Relaxed surfaces of Mg4AgPb3 (P4/mmm)

Miller indices refer to the conventional cell with roughly a = 3.5 Å, c = 16.0 Å. A slab's termination, or an adsorbate's site, needn't be the most stable one. Unless it was free, the lattice is the bulk crystal's, which may come from another functional.

A (104) slab (3 Ag, 12 Mg and 9 Pb atoms), relaxed in RPBE with the first 8 atoms held:
24
Lattice="3.52 0 0 0 21.663 0 0 0 20.3848" pbc="T T F"
Mg 0 20.58 9.885
Pb 1.76 1.76 10.001
Mg 0 4.577 10.095
Pb 1.76 7.4 10.192
Ag 1.76 18.231 10.192
Mg 0 10.222 10.29
Pb 1.76 13.04 10.384
Mg 0 15.883 10.5
Mg 0 1.029 7.204
Pb 1.76 3.928 7.268
Mg 0 6.736 7.503
Pb 1.76 9.622 7.464
Pb 1.76 15.25 7.586
Ag 1.76 20.388 7.572
Mg 0 12.417 7.7
Mg 0 18.037 7.865
Mg 0 18.426 12.52
Mg 0 2.383 12.684
Ag 1.76 16.075 12.813
Pb 1.76 21.213 12.799
Pb 1.76 5.178 12.921
Mg 0 8.064 12.882
Pb 1.76 10.871 13.117
Mg 0 13.771 13.181

A (104) slab (3 Ag, 12 Mg and 9 Pb atoms), relaxed in RPBE with the first 13 atoms held:
24
Lattice="3.52 0 0 0 21.663 0 0 0 20.3848" pbc="T T F"
Mg 0 1.029 5.954
Pb 1.76 3.928 6.018
Pb 1.76 9.622 6.214
Mg 0 6.736 6.253
Pb 1.76 15.25 6.336
Ag 1.76 20.388 6.322
Mg 0 12.417 6.45
Mg 0 18.037 6.615
Mg 0 20.58 8.635
Pb 1.76 1.76 8.751
Mg 0 4.577 8.845
Pb 1.76 7.4 8.942
Ag 1.76 18.231 8.942
Mg 0 10.227 9.037
Pb 1.76 13.066 9.116
Mg 0 15.896 9.121
Mg 0 18.419 11.254
Mg 0 2.384 11.442
Ag 1.76 16.071 11.471
Pb 1.76 21.215 11.549
Mg 0 8.073 11.643
Pb 1.76 5.181 11.666
Pb 1.76 10.889 11.849
Mg 0 13.783 11.896

A (104) slab with Cl added as an adsorbate (6 Ag, 1 Cl, 24 Mg and 18 Pb atoms), relaxed in RPBE with the first 26 atoms held:
49
Lattice="7.04 0 0 0 21.663 0 0 0 20.3848" pbc="T T F"
Mg 0 1.029 5.954
Mg 3.52 1.029 5.954
Pb 1.76 3.928 6.018
Pb 5.28 3.928 6.018
Pb 1.76 9.622 6.214
Pb 5.28 9.622 6.214
Mg 0 6.736 6.253
Mg 3.52 6.736 6.253
Pb 1.76 15.25 6.336
Pb 5.28 15.25 6.336
Ag 1.76 20.388 6.322
Ag 5.28 20.388 6.322
Mg 0 12.417 6.45
Mg 3.52 12.417 6.45
Mg 0 18.037 6.615
Mg 3.52 18.037 6.615
Mg 0 20.58 8.635
Mg 3.52 20.58 8.635
Pb 1.76 1.76 8.751
Pb 5.28 1.76 8.751
Mg 0 4.577 8.845
Mg 3.52 4.577 8.845
Pb 1.76 7.4 8.942
Pb 5.28 7.4 8.942
Ag 1.76 18.231 8.942
Ag 5.28 18.231 8.942
Mg 0.006 10.264 8.907
Mg 3.509 10.268 8.905
Mg 3.58 15.859 9
Mg 6.987 15.865 9.086
Pb 1.75 13.115 9.197
Pb 5.283 13.014 9.352
Ag 1.867 16.147 11.224
Mg 3.546 18.406 11.24
Mg 7.006 18.283 11.266
Mg 0.009 1.92 11.481
Mg 3.511 1.902 11.479
Pb 1.763 9.676 11.521
Ag 5.14 16.06 11.464
Pb 1.737 20.962 11.496
Pb 5.304 20.98 11.493
Pb 1.763 4.506 11.619
Pb 5.276 4.495 11.614
Pb 5.27 9.806 11.561
Mg 3.543 7.07 11.717
Mg 7.015 7.071 11.711
Mg 3.473 13.896 12.03
Mg 0.001 14.096 12.042
Cl 1.686 13.033 13.516

A (104) slab with Cl added as an adsorbate (6 Ag, 1 Cl, 24 Mg and 18 Pb atoms), relaxed in RPBE with the first 26 atoms held:
49
Lattice="7.04 0 0 0 21.663 0 0 0 20.3848" pbc="T T F"
Mg 0 1.029 5.954
Mg 3.52 1.029 5.954
Pb 1.76 3.928 6.018
Pb 5.28 3.928 6.018
Pb 1.76 9.622 6.214
Pb 5.28 9.622 6.214
Mg 0 6.736 6.253
Mg 3.52 6.736 6.253
Pb 1.76 15.25 6.336
Pb 5.28 15.25 6.336
Ag 1.76 20.388 6.322
Ag 5.28 20.388 6.322
Mg 0 12.417 6.45
Mg 3.52 12.417 6.45
Mg 0 18.037 6.615
Mg 3.52 18.037 6.615
Mg 0 20.58 8.635
Mg 3.52 20.58 8.635
Pb 1.76 1.76 8.751
Pb 5.28 1.76 8.751
Mg 0 4.577 8.845
Mg 3.52 4.577 8.845
Pb 1.76 7.4 8.942
Pb 5.28 7.4 8.942
Ag 1.76 18.231 8.942
Ag 5.28 18.231 8.942
Mg 0 10.232 9.049
Mg 3.52 10.231 8.994
Pb 1.757 13.096 9.086
Pb 5.283 13.096 9.086
Mg 0 15.895 9.108
Mg 3.52 15.884 9.106
Mg 3.52 18.434 11.248
Mg 0 18.436 11.256
Mg 3.52 2.344 11.414
Mg 0 2.394 11.412
Ag 1.756 16.107 11.439
Ag 5.284 16.107 11.439
Pb 1.759 21.235 11.505
Pb 5.281 21.235 11.505
Pb 1.852 5.148 11.608
Pb 5.188 5.148 11.608
Mg 3.52 8.085 11.612
Mg 0 8.098 11.666
Pb 1.833 10.999 11.784
Pb 5.207 10.999 11.784
Mg 0 13.828 11.859
Mg 3.52 13.839 11.854
Cl 0 8.04 13.958

A (104) slab (6 Ag, 24 Mg and 18 Pb atoms), relaxed in RPBE with the first 26 atoms held:
48
Lattice="7.04 0 0 0 21.663 0 0 0 20.3848" pbc="T T F"
Mg 0 1.029 5.954
Mg 3.52 1.029 5.954
Pb 1.76 3.928 6.018
Pb 5.28 3.928 6.018
Pb 1.76 9.622 6.214
Pb 5.28 9.622 6.214
Mg 0 6.736 6.253
Mg 3.52 6.736 6.253
Pb 1.76 15.25 6.336
Pb 5.28 15.25 6.336
Ag 1.76 20.388 6.322
Ag 5.28 20.388 6.322
Mg 0 12.417 6.45
Mg 3.52 12.417 6.45
Mg 0 18.037 6.615
Mg 3.52 18.037 6.615
Mg 0 20.58 8.635
Mg 3.52 20.58 8.635
Pb 1.76 1.76 8.751
Pb 5.28 1.76 8.751
Mg 0 4.577 8.845
Mg 3.52 4.577 8.845
Pb 1.76 7.4 8.942
Pb 5.28 7.4 8.942
Ag 1.76 18.231 8.942
Ag 5.28 18.231 8.942
Mg 0 10.224 9.015
Mg 3.52 10.225 9.017
Pb 1.76 13.084 9.096
Pb 5.28 13.087 9.094
Mg 0 15.89 9.108
Mg 3.52 15.889 9.107
Mg 0 18.42 11.249
Mg 3.519 18.421 11.249
Mg 0 2.407 11.422
Mg 3.52 2.407 11.423
Ag 1.761 16.08 11.449
Ag 5.279 16.082 11.447
Pb 5.28 21.25 11.5
Pb 1.76 21.251 11.501
Pb 1.76 5.241 11.645
Pb 5.28 5.241 11.643
Mg 0 8.106 11.618
Mg 3.52 8.106 11.618
Pb 1.76 10.928 11.793
Pb 5.279 10.927 11.791
Mg -0.001 13.803 11.871
Mg 3.521 13.802 11.873

A (104) slab with OH added as an adsorbate (6 Ag, 1 H, 24 Mg, 1 O and 18 Pb atoms), relaxed in RPBE with the first 26 atoms held:
50
Lattice="7.04 0 0 0 21.663 0 0 0 20.3848" pbc="T T F"
Mg 0 1.029 5.954
Mg 3.52 1.029 5.954
Pb 1.76 3.928 6.018
Pb 5.28 3.928 6.018
Pb 1.76 9.622 6.214
Pb 5.28 9.622 6.214
Mg 0 6.736 6.253
Mg 3.52 6.736 6.253
Pb 1.76 15.25 6.336
Pb 5.28 15.25 6.336
Ag 1.76 20.388 6.322
Ag 5.28 20.388 6.322
Mg 0 12.417 6.45
Mg 3.52 12.417 6.45
Mg 0 18.037 6.615
Mg 3.52 18.037 6.615
Mg 0 20.58 8.635
Mg 3.52 20.58 8.635
Pb 1.76 1.76 8.751
Pb 5.28 1.76 8.751
Mg 0 4.577 8.845
Mg 3.52 4.577 8.845
Pb 1.76 7.4 8.942
Pb 5.28 7.4 8.942
Ag 1.76 18.231 8.942
Ag 5.28 18.231 8.942
Mg 0.036 10.216 8.971
Mg 3.495 10.233 8.998
Mg 0.029 15.863 9.024
Pb 1.773 13.093 9.168
Pb 5.274 13.077 9.222
Mg 3.486 15.883 9.153
Mg 0.067 18.548 11.239
Ag 5.432 16.294 11.282
Mg 3.453 18.392 11.256
Mg 3.528 2.387 11.431
Mg 7.035 2.372 11.432
Ag 1.564 16.047 11.482
Pb 5.262 21.241 11.491
Pb 1.788 21.278 11.523
Pb 1.757 5.179 11.639
Pb 5.28 5.169 11.611
Mg 0.058 7.974 11.622
Mg 3.47 8.004 11.621
Pb 5.329 10.62 11.667
Pb 1.703 10.901 11.788
Mg 3.479 13.967 12.046
Mg 6.88 13.788 12.126
O 5.142 13.817 13.175
H 5.135 14.184 14.074
